Relaxed crystal structures

CuMgAlTe3 (P3m1), relaxed in r2SCAN+rVV10:
{"group": "P3m1", "cell": {"a": 4.255, "c": 10.376}, "sites": [["Cu", "1a", 0, 0, 0], ["Mg", "1a", 0, 0, 0.2532], ["Al", "1b", "1/3", "2/3", 0.6376], ["Te", "1a", 0, 0, 0.7492], ["Te", "1b", "1/3", "2/3", 0.3943], ["Te", "1c", "2/3", "1/3", 0.075]]}

CuMgAlTe3 (C2221), relaxed in r2SCAN+rVV10:
{"group": "C222_1", "cell": {"a": 18.54, "b": 6.132, "c": 6.126}, "sites": [["Mg", "4a", 0.2483, 0, 0], ["Cu", "4a", 0.579, 0, 0], ["Al", "4a", 0.9214, 0, 0], ["Te", "4b", 0, 0.2596, 0.25], ["Te", "8c", 0.1575, 0.7452, 0.2507]]}

CuMgAlTe3 (P21), relaxed in r2SCAN+rVV10:
{"group": "P2_1", "cell": {"a": 8.642, "b": 7.132, "c": 11.514, "beta": 100.73}, "sites": [["Cu", "2a", 0.861, 0.006, 0.9487], ["Al", "2a", 0.3646, -0.001, 0.9533], ["Cu", "2a", 0.6886, 0, 0.2658], ["Al", "2a", 0.1946, 0.0013, 0.2706], ["Mg", "2a", 0.0287, 0.0008, 0.6115], ["Mg", "2a", 0.5262, 0.0013, 0.6163], ["Te", "2a", 0.8678, 0.3689, 0.9472], ["Te", "2a", 0.3555, 0.372, 0.9456], ["Te", "2a", 0.6933, 0.3613, 0.2612], ["Te", "2a", 0.1902, 0.3682, 0.2634], ["Te", "2a", 0.035, 0.3895, 0.6247], ["Te", "2a", 0.5268, 0.3901, 0.62]]}

CuMgAlTe3 (P21/c), relaxed in r2SCAN+rVV10:
{"group": "P2_1/c", "cell": {"a": 8.51, "b": 7.421, "c": 20.712, "beta": 89.9}, "sites": [["Mg", "4e", 0.8818, 0.7534, 0.0179], ["Mg", "4e", 0.3748, 0.7611, 0.0118], ["Cu", "4e", 0.1274, 0.8946, 0.2074], ["Al", "4e", 0.6179, 0.886, 0.2107], ["Al", "4e", 0.1287, 0.2601, 0.1308], ["Cu", "4e", 0.6222, 0.2593, 0.1178], ["Te", "4e", 0.8795, 0.7234, 0.2438], ["Te", "4e", 0.3655, 0.7328, 0.2571], ["Te", "4e", 0.1311, 0.9285, 0.0831], ["Te", "4e", 0.6243, 0.9131, 0.0844], ["Te", "4e", 0.8806, 0.4078, 0.0788], ["Te", "4e", 0.3705, 0.4181, 0.0767]]}

CuMgAlTe3 (P21/c), relaxed in r2SCAN+rVV10:
{"group": "P2_1/c", "cell": {"a": 8.505, "b": 7.276, "c": 20.736, "beta": 90.03}, "sites": [["Mg", "4e", 0.8725, 0.274, 0.0144], ["Mg", "4e", 0.3742, 0.2552, 0.0123], ["Cu", "4e", 0.1269, 0.0656, 0.2053], ["Al", "4e", 0.6181, 0.0541, 0.2088], ["Al", "4e", 0.1271, 0.4239, 0.13], ["Cu", "4e", 0.6283, 0.4389, 0.1181], ["Te", "4e", 0.88, 0.895, 0.2443], ["Te", "4e", 0.3648, 0.9044, 0.2571], ["Te", "4e", 0.1224, 0.0889, 0.0816], ["Te", "4e", 0.6236, 0.0754, 0.0815], ["Te", "4e", 0.8859, 0.6114, 0.086], ["Te", "4e", 0.3686, 0.6029, 0.0817]]}

CuMgAlTe3 (P2221), relaxed in r2SCAN+rVV10:
{"group": "P222_1", "cell": {"a": 55.583, "b": 6.127, "c": 6.127}, "sites": [["Cu", "2b", 0.0263, 0.5, 0], ["Al", "2a", 0.9737, 0, 0], ["Cu", "2a", 0.0788, 0, 0], ["Al", "2b", 0.9211, 0.5, 0], ["Cu", "2a", 0.8685, 0, 0], ["Al", "2b", 0.1314, 0.5, 0], ["Al", "2a", 0.184, 0, 0], ["Cu", "2b", 0.816, 0.5, 0], ["Cu", "2b", 0.2364, 0.5, 0], ["Al", "2a", 0.7633, 0, 0], ["Cu", "2a", 0.2888, 0, 0], ["Al", "2b", 0.7106, 0.5, 0], ["Mg", "2b", 0.3466, 0.5, 0], ["Mg", "2a", 0.654, 0, 0], ["Mg", "2a", 0.408, 0, 0], ["Mg", "2b", 0.5925, 0.5, 0], ["Mg", "2b", 0.4693, 0.5, 0], ["Mg", "2a", 0.5308, 0, 0], ["Te", "2c", 0, 0.2581, 0.25], ["Te", "4e", 0.0526, 0.75, 0.242], ["Te", "4e", 0.1051, 0.2418, 0.25], ["Te", "4e", 0.1577, 0.7498, 0.258], ["Te", "4e", 0.2103, 0.2573, 0.2504], ["Te", "4e", 0.2628, 0.748, 0.2416], ["Te", "4e", 0.3154, 0.2479, 0.2443], ["Te", "4e", 0.377, 0.7527, 0.2495], ["Te", "4e", 0.4385, 0.2512, 0.2507], ["Te", "2d", 0.5, 0.7505, 0.25]]}

CuMgAlTe3 (Cc), relaxed in r2SCAN+rVV10:
{"group": "Cc", "cell": {"a": 7.5, "b": 13.116, "c": 7.468, "beta": 108.33}, "sites": [["Cu", "4a", 0, 0.246, 0], ["Mg", "4a", -0.0143, 0.5897, 0.0059], ["Al", "4a", -0.0015, 0.9156, 0.0144], ["Te", "4a", 0.3585, 0.2608, 0.14], ["Te", "4a", 0.3833, 0.5859, 0.1375], ["Te", "4a", 0.3646, 0.9067, 0.115]]}

CuMgAlTe3 (P222), relaxed in r2SCAN+rVV10:
{"group": "P222", "cell": {"a": 18.409, "b": 6.153, "c": 12.291}, "sites": [["Cu", "1a", 0, 0, 0], ["Mg", "2k", 0.1683, 0.5, 0], ["Mg", "2i", 0.3367, 0, 0], ["Mg", "1e", 0.5, 0.5, 0], ["Mg", "2s", 0, 0.5, 0.2502], ["Mg", "1d", 0, 0, 0.5], ["Al", "4u", 0.1716, -0.0031, 0.2549], ["Cu", "4u", 0.3358, 0.4995, 0.2604], ["Al", "2r", 0.5, 0, 0.2615], ["Cu", "2l", 0.1744, 0.5, 0.5], ["Al", "2j", 0.335, 0, 0.5], ["Cu", "1h", 0.5, 0.5, 0.5], ["Te", "4u", 0.0847, 0.2241, 0.1258], ["Te", "4u", 0.2553, 0.7409, 0.1381], ["Te", "4u", 0.4174, 0.2541, 0.1415], ["Te", "4u", 0.0929, 0.7413, 0.3792], ["Te", "4u", 0.2533, 0.2568, 0.3776], ["Te", "4u", 0.4172, 0.7394, 0.3807]]}

CuMgAlTe3 (Cc), relaxed in r2SCAN+rVV10:
{"group": "Cc", "cell": {"a": 13.015, "b": 7.52, "c": 7.135, "beta": 89.97}, "sites": [["Cu", "4a", 0.1667, 0.3389, 0], ["Al", "4a", 0.8256, 0.3313, -0.0179], ["Mg", "4a", -0.0017, 0.1697, 0.491], ["Te", "4a", 0.1698, 0.3464, 0.3582], ["Te", "4a", 0.8189, 0.3373, 0.357], ["Te", "4a", -0.0006, 0.1861, 0.8811]]}

CuCdAlTe3 (P2221), no spin, relaxed in r2SCAN+rVV10:
{"group": "P222_1", "cell": {"a": 55.898, "b": 6.151, "c": 6.154}, "sites": [["Cu", "2b", 0.026, 0.5, 0], ["Al", "2a", 0.974, 0, 0], ["Cu", "2a", 0.078, 0, 0], ["Al", "2b", 0.9219, 0.5, 0], ["Cu", "2a", 0.8699, 0, 0], ["Al", "2b", 0.13, 0.5, 0], ["Al", "2a", 0.182, 0, 0], ["Cu", "2b", 0.8179, 0.5, 0], ["Cu", "2b", 0.2339, 0.5, 0], ["Al", "2a", 0.7657, 0, 0], ["Cu", "2a", 0.2856, 0, 0], ["Al", "2b", 0.7133, 0.5, 0], ["Cd", "2b", 0.3439, 0.5, 0], ["Cd", "2a", 0.657, 0, 0], ["Cd", "2a", 0.4065, 0, 0], ["Cd", "2b", 0.5944, 0.5, 0], ["Cd", "2b", 0.4688, 0.5, 0], ["Cd", "2a", 0.5314, 0, 0], ["Te", "2c", 0, 0.2578, 0.25], ["Te", "4e", 0.052, 0.7499, 0.2423], ["Te", "4e", 0.104, 0.2421, 0.25], ["Te", "4e", 0.1561, 0.7498, 0.2577], ["Te", "4e", 0.2081, 0.257, 0.2503], ["Te", "4e", 0.2601, 0.7473, 0.2425], ["Te", "4e", 0.3118, 0.2466, 0.2422], ["Te", "4e", 0.3747, 0.7536, 0.2496], ["Te", "4e", 0.4374, 0.252, 0.2511], ["Te", "2d", 0.5, 0.7509, 0.25]]}

CuCdAlTe3 (P222), no spin, relaxed in r2SCAN+rVV10:
{"group": "P222", "cell": {"a": 18.479, "b": 6.173, "c": 12.345}, "sites": [["Cu", "1a", 0, 0, 0], ["Cd", "2k", 0.1684, 0.5, 0], ["Cd", "2i", 0.3363, 0, 0], ["Cd", "1e", 0.5, 0.5, 0], ["Cd", "2s", 0, 0.5, 0.2503], ["Cd", "1d", 0, 0, 0.5], ["Al", "4u", 0.1721, -0.0037, 0.2553], ["Cu", "4u", 0.3365, 0.4991, 0.2631], ["Al", "2r", 0.5, 0, 0.2621], ["Cu", "2l", 0.1762, 0.5, 0.5], ["Al", "2j", 0.3353, 0, 0.5], ["Cu", "1h", 0.5, 0.5, 0.5], ["Te", "4u", 0.0846, 0.2167, 0.1256], ["Te", "4u", 0.2562, 0.7378, 0.142], ["Te", "4u", 0.417, 0.2549, 0.1449], ["Te", "4u", 0.0954, 0.7391, 0.3802], ["Te", "4u", 0.2538, 0.2556, 0.3778], ["Te", "4u", 0.4176, 0.74, 0.3816]]}

CuMgAlTe3 (P2221), relaxed in r2SCAN+rVV10:
{"group": "P222_1", "cell": {"a": 6.126, "b": 37.056, "c": 6.129}, "sites": [["Cu", "2c", 0, 0.0395, 0.25], ["Cu", "2c", 0, 0.7245, 0.25], ["Cu", "2d", 0.5, 0.1183, 0.25], ["Cu", "2d", 0.5, 0.8031, 0.25], ["Mg", "2c", 0, 0.3613, 0.25], ["Mg", "2c", 0, 0.5457, 0.25], ["Mg", "2d", 0.5, 0.4535, 0.25], ["Mg", "2d", 0.5, 0.6378, 0.25], ["Al", "2c", 0, 0.1974, 0.25], ["Al", "2c", 0, 0.8817, 0.25], ["Al", "2d", 0.5, 0.2764, 0.25], ["Al", "2d", 0.5, 0.9606, 0.25], ["Te", "2a", 0.7582, 0, 0], ["Te", "2b", 0.7478, 0.5, 0], ["Te", "4e", 0.248, 0.3153, 0.5057], ["Te", "4e", 0.2471, 0.4078, 0.9995], ["Te", "4e", 0.2502, 0.0789, 0.0079], ["Te", "4e", 0.252, 0.2365, 0.9916], ["Te", "4e", 0.2573, 0.1577, 0.4996]]}
